Relaxed structures: I-42d ZnGeP2(110) on Pna21 CdP2(110)

3 cells of ZnGeP2(110) on 2 of CdP2(110), with [001] along [001]; the film is strained by −2.0% and −3.2% in the plane and +1.8% along its normal. The learned potential PET-MAD placed the film on the substrate, for up to three pairs of terminations. DFT then relaxed up to 6 Å on each side of the interface, with the rest of the substrate held and the rest of the film rigid, and the same atoms of each slab alone.

The interface (32 Cd, 36 Ge, 136 P and 36 Zn atoms), relaxed in r2SCAN+rVV10:
240
Lattice="-10.3401 0 0 -5.1701 -11.2949 0 0 0 53.76" pbc="T T F"
P -9.364 -7.501 6.643
P -4.194 -7.501 6.643
Cd -10.405 -5.302 6.619
Cd -5.235 -5.302 6.619
P -7.119 -1.714 6.578
P -1.949 -1.714 6.578
P -11.201 -8.751 6.852
P -6.031 -8.751 6.852
Cd -10.543 -11.141 7.102
Cd -5.373 -11.141 7.102
P -11.287 -3.29 7.653
P -6.117 -3.29 7.653
P -8.546 -1.048 8.153
P -3.376 -1.048 8.153
P -8.523 -7.077 8.638
P -3.353 -7.077 8.638
P -12.051 -8.532 8.834
P -6.881 -8.532 8.834
P -9.587 -2.748 8.976
P -4.417 -2.748 8.976
Cd -7.846 -4.659 9.076
Cd -2.676 -4.659 9.076
Cd -12.906 -10.723 9.952
Cd -7.736 -10.723 9.952
Cd -10.298 -7.583 10.458
Cd -5.128 -7.583 10.458
Cd -10.337 -2.466 11.418
Cd -5.167 -2.466 11.418
P -14.738 -9.841 11.541
P -9.568 -9.841 11.541
P -12.153 -4.303 11.481
P -6.983 -4.303 11.481
P -5.965 -0.077 11.742
P -0.795 -0.077 11.742
P -11.135 -6.028 12.299
P -5.965 -6.028 12.299
P -8.55 -3.642 12.876
P -3.38 -3.642 12.876
P -13.72 -9.593 13.434
P -8.55 -9.593 13.434
P -12.153 -11.124 13.634
P -6.983 -11.124 13.634
P -9.568 -5.367 13.694
P -4.398 -5.367 13.694
Cd -12.922 -7.204 13.757
Cd -7.752 -7.204 13.757
Cd -7.752 -2.074 14.708
Cd -2.582 -2.074 14.708
Cd -10.337 -10.18 15.212
Cd -5.167 -10.18 15.212
P -12.153 -6.887 16.225
P -6.983 -6.887 16.225
Cd -10.337 -5.05 16.162
Cd -5.167 -5.05 16.162
P -9.568 -1.131 16.285
P -4.398 -1.131 16.285
P -11.135 -2.661 16.486
P -5.965 -2.661 16.486
P -11.135 -8.612 17.044
P -5.965 -8.612 17.044
P -8.55 -6.226 17.62
P -3.38 -6.226 17.62
P -8.55 -0.882 18.178
P -3.38 -0.882 18.178
P -9.568 -7.951 18.438
P -4.398 -7.951 18.438
P -6.983 -2.413 18.379
P -1.813 -2.413 18.379
Cd -12.922 -9.788 18.501
Cd -7.752 -9.788 18.501
Cd -7.743 -4.664 19.57
Cd -2.608 -4.646 19.595
Cd -10.294 -1.537 19.937
Cd -5.141 -1.509 19.91
P -6.876 -9.489 20.839
Cd -10.489 -7.513 20.825
P -12.118 -9.48 20.869
Cd -5.2 -7.563 20.886
P -9.563 -3.685 21.192
P -4.457 -3.631 21.303
P -11.174 -5.156 21.473
P -5.963 -5.197 21.506
P -11.041 -11.17 21.643
P -5.935 -11.222 21.702
P -8.615 -8.853 21.985
P -13.755 -8.866 22.172
P -14.6 -10.647 23.029
P -9.486 -10.5 23.043
P -8.643 -3.309 23.126
Cd -7.512 -1.086 23.092
P -3.452 -3.338 23.225
Cd -2.501 -0.961 23.244
P -7.241 -5.003 23.321
P -12.465 -5.136 23.364
Cd -8.067 -7.38 23.831
Cd -13.365 -7.391 24.097
Zn -10.002 -2.981 25.195
Zn -10.207 -10.428 25.34
Ge -5.107 -10.31 25.266
Ge -10.027 -6.727 25.339
P -11.373 -4.82 25.262
P -6.169 -4.835 25.29
Ge -4.913 -2.885 25.26
P -6.276 -1.079 25.267
P -1.044 -1.056 25.322
P -11.492 -8.499 25.424
P -6.47 -8.525 25.387
Zn -4.993 -6.798 25.524
P -14.027 -10.451 27.147
Zn -2.313 -4.818 27.246
P -3.65 -2.941 27.207
P -8.838 -10.454 27.27
Ge -7.583 -4.839 27.287
P -8.84 -2.927 27.252
Zn -7.482 -1.043 27.266
Ge -2.335 -1.05 27.264
Ge -12.71 -8.564 27.35
Zn -7.53 -8.546 27.417
P -8.909 -6.677 27.369
P -3.68 -6.67 27.397
Ge -10.092 -10.472 29.233
Zn -4.899 -10.476 29.196
P -6.26 -4.801 29.196
Ge -10.098 -2.924 29.232
Zn -4.919 -2.917 29.221
P -1.095 -1.058 29.222
P -11.429 -8.606 29.265
P -6.226 -8.571 29.311
Zn -10.145 -6.679 29.317
Ge -4.943 -6.675 29.294
P -11.442 -4.782 29.254
P -6.268 -1.032 29.261
P -14.013 -10.469 31.227
P -8.84 -10.445 31.19
Zn -12.687 -8.575 31.212
Ge -7.52 -8.574 31.207
P -8.843 -6.704 31.227
P -3.67 -6.681 31.19
Zn -7.517 -4.81 31.212
Ge -2.35 -4.809 31.207
P -8.84 -2.916 31.19
P -3.673 -2.939 31.227
Ge -7.52 -1.044 31.207
Zn -2.347 -1.045 31.212
P -6.259 -8.586 33.145
P -11.429 -4.821 33.145
P -6.259 -1.056 33.145
Zn -10.102 -10.458 33.162
Ge -4.935 -10.455 33.164
P -11.424 -8.562 33.184
Ge -10.105 -6.69 33.164
Zn -4.933 -6.693 33.162
P -6.254 -4.797 33.184
Zn -10.102 -2.928 33.162
Ge -4.935 -2.925 33.164
P -1.084 -1.032 33.184
P -8.843 -10.469 35.137
P -14.01 -10.445 35.1
Ge -12.69 -8.574 35.117
Zn -7.517 -8.575 35.121
P -8.84 -6.681 35.1
P -3.673 -6.704 35.137
Ge -7.52 -4.809 35.117
Zn -2.347 -4.81 35.121
P -8.843 -2.939 35.137
P -3.67 -2.916 35.1
Zn -7.517 -1.045 35.121
Ge -2.35 -1.044 35.117
Ge -10.105 -10.455 37.073
Zn -4.933 -10.458 37.071
P -11.429 -8.586 37.054
P -6.254 -8.562 37.093
Zn -10.103 -6.693 37.071
Ge -4.935 -6.69 37.073
P -11.424 -4.797 37.093
P -6.259 -4.821 37.054
Ge -10.106 -2.925 37.073
Zn -4.933 -2.928 37.071
P -1.089 -1.056 37.054
P -6.254 -1.032 37.093
P -14.013 -10.469 39.046
P -8.84 -10.445 39.009
Zn -12.687 -8.575 39.031
Ge -7.52 -8.574 39.026
P -8.843 -6.704 39.046
P -3.67 -6.681 39.009
Zn -7.517 -4.81 39.031
Ge -2.35 -4.809 39.026
P -8.84 -2.916 39.009
P -3.673 -2.939 39.046
Ge -7.52 -1.044 39.026
Zn -2.347 -1.045 39.031
Zn -10.102 -10.458 40.981
Ge -4.935 -10.455 40.983
P -11.424 -8.562 41.002
P -6.259 -8.586 40.963
Ge -10.105 -6.69 40.983
Zn -4.933 -6.693 40.981
P -11.429 -4.821 40.963
P -6.254 -4.797 41.002
Zn -10.102 -2.928 40.981
Ge -4.935 -2.925 40.983
P -6.259 -1.056 40.963
P -1.084 -1.032 41.002
P -14.022 -10.439 42.945
Ge -12.692 -8.564 42.923
Zn -7.536 -8.585 42.914
P -8.852 -6.674 42.945
Ge -7.522 -4.799 42.923
Zn -2.366 -4.821 42.914
P -3.682 -2.909 42.945
Zn -7.536 -1.056 42.914
Ge -2.352 -1.034 42.923
P -8.868 -10.476 42.955
P -3.698 -6.711 42.955
P -8.868 -2.946 42.955
P -11.415 -8.569 44.84
P -6.245 -4.804 44.84
P -1.075 -1.04 44.84
Ge -10.138 -10.481 44.919
P -6.272 -8.608 44.9
Ge -4.968 -6.716 44.919
P -11.442 -4.843 44.9
Ge -10.138 -2.951 44.919
P -6.272 -1.078 44.9
Zn -4.864 -10.463 45.034
Zn -10.034 -6.698 45.034
Zn -4.864 -2.933 45.034
Zn -13.041 -8.643 46.474
Ge -7.931 -8.476 46.474
Zn -7.871 -4.878 46.474
Ge -2.761 -4.712 46.474
Zn -2.701 -1.113 46.474
Ge -7.931 -0.947 46.474
P -9.029 -10.422 46.961
P -3.859 -6.657 46.961
P -9.029 -2.892 46.961
P -14.183 -10.477 47.223
P -9.013 -6.712 47.223
P -3.843 -2.947 47.223

The strained slab of I-42d ZnGeP2(110) alone (36 Ge, 72 P and 36 Zn atoms), relaxed in r2SCAN+rVV10:
144
Lattice="-10.3401 0 0 -5.1701 -11.2949 0 0 0 35.84" pbc="T T F"
P -6.406 -8.583 6.773
P -11.576 -4.818 6.773
P -6.406 -1.053 6.773
P -11.608 -8.524 7.057
P -6.438 -4.759 7.057
P -1.268 -0.994 7.057
Zn -10.454 -10.506 7.551
Ge -5.338 -10.342 7.552
Zn -5.284 -6.741 7.551
Ge -10.508 -6.577 7.552
Zn -10.454 -2.976 7.551
Ge -5.338 -2.812 7.552
Zn -7.417 -8.598 8.978
Zn -2.247 -4.833 8.978
Zn -7.417 -1.068 8.978
P -14 -10.499 9.104
Ge -12.705 -8.593 9.096
P -8.829 -6.734 9.104
Ge -7.535 -4.828 9.096
P -3.659 -2.969 9.104
Ge -2.365 -1.063 9.096
P -8.817 -10.452 9.169
P -3.647 -6.687 9.169
P -8.817 -2.922 9.169
Zn -4.927 -10.47 11.1
Ge -10.088 -10.44 11.097
P -11.438 -8.588 11.052
P -6.242 -8.553 11.062
Zn -10.097 -6.705 11.1
Ge -4.918 -6.675 11.097
P -11.412 -4.788 11.062
P -6.268 -4.823 11.052
Ge -10.088 -2.91 11.097
Zn -4.927 -2.94 11.1
P -1.098 -1.058 11.052
P -6.242 -1.023 11.062
P -8.816 -10.443 13.014
Zn -12.663 -8.572 13.036
Ge -7.497 -8.571 13.031
P -3.646 -6.678 13.014
Zn -7.493 -4.807 13.036
Ge -2.326 -4.806 13.031
P -8.816 -2.913 13.014
Ge -7.497 -1.041 13.031
Zn -2.323 -1.042 13.036
P -13.989 -10.466 13.051
P -8.819 -6.701 13.051
P -3.649 -2.936 13.051
Zn -10.079 -10.456 14.986
Ge -4.912 -10.452 14.988
P -11.4 -8.56 15.008
P -6.235 -8.583 14.969
Ge -10.082 -6.687 14.988
Zn -4.909 -6.691 14.986
P -11.405 -4.818 14.969
P -6.23 -4.795 15.008
Zn -10.079 -2.926 14.986
Ge -4.912 -2.922 14.988
P -6.235 -1.053 14.969
P -1.06 -1.03 15.008
P -13.986 -10.443 16.924
Ge -12.667 -8.571 16.941
Zn -7.493 -8.572 16.945
P -8.816 -6.678 16.924
Ge -7.497 -4.806 16.941
Zn -2.323 -4.807 16.945
P -3.646 -2.913 16.924
Zn -7.493 -1.042 16.945
Ge -2.326 -1.041 16.941
P -8.819 -10.466 16.961
P -3.649 -6.701 16.961
P -8.819 -2.936 16.961
Ge -10.082 -10.452 18.897
Zn -4.909 -10.456 18.895
P -11.405 -8.583 18.878
P -6.23 -8.56 18.917
Zn -10.079 -6.691 18.895
Ge -4.912 -6.687 18.897
P -11.4 -4.795 18.917
P -6.235 -4.818 18.878
Ge -10.082 -2.922 18.897
Zn -4.909 -2.926 18.895
P -1.065 -1.053 18.878
P -6.23 -1.03 18.917
P -8.816 -10.443 20.833
Ge -7.497 -8.571 20.85
P -3.646 -6.678 20.833
Ge -2.326 -4.806 20.85
P -8.816 -2.913 20.833
Ge -7.497 -1.041 20.85
P -13.989 -10.466 20.87
Zn -12.663 -8.572 20.855
P -8.819 -6.701 20.87
Zn -7.493 -4.807 20.855
P -3.649 -2.936 20.87
Zn -2.323 -1.042 20.855
Zn -10.079 -10.456 22.805
Ge -4.912 -10.452 22.807
P -11.4 -8.56 22.826
P -6.235 -8.583 22.787
Ge -10.082 -6.687 22.807
Zn -4.909 -6.691 22.805
P -11.405 -4.818 22.787
P -6.23 -4.795 22.826
Zn -10.079 -2.926 22.805
Ge -4.912 -2.922 22.807
P -6.235 -1.053 22.787
P -1.06 -1.03 22.826
Ge -12.668 -8.562 24.747
Zn -7.512 -8.583 24.738
Ge -7.498 -4.797 24.747
Zn -2.342 -4.818 24.738
Zn -7.512 -1.053 24.738
Ge -2.328 -1.032 24.747
P -8.844 -10.473 24.779
P -13.998 -10.436 24.769
P -8.828 -6.671 24.769
P -3.674 -6.708 24.779
P -8.844 -2.943 24.779
P -3.658 -2.906 24.769
Ge -10.114 -10.478 26.743
P -11.392 -8.567 26.664
P -6.248 -8.605 26.724
Ge -4.944 -6.713 26.743
P -11.418 -4.84 26.724
P -6.222 -4.802 26.664
Ge -10.114 -2.948 26.743
P -6.248 -1.075 26.724
P -1.052 -1.037 26.664
Zn -4.84 -10.46 26.858
Zn -10.01 -6.695 26.858
Zn -4.84 -2.93 26.858
Zn -13.017 -8.641 28.298
Ge -7.907 -8.474 28.298
Zn -7.847 -4.876 28.298
Ge -2.737 -4.709 28.298
Zn -2.677 -1.111 28.298
Ge -7.907 -0.944 28.298
P -9.005 -10.419 28.785
P -3.835 -6.654 28.785
P -9.005 -2.889 28.785
P -14.159 -10.474 29.047
P -8.989 -6.709 29.047
P -3.819 -2.944 29.047
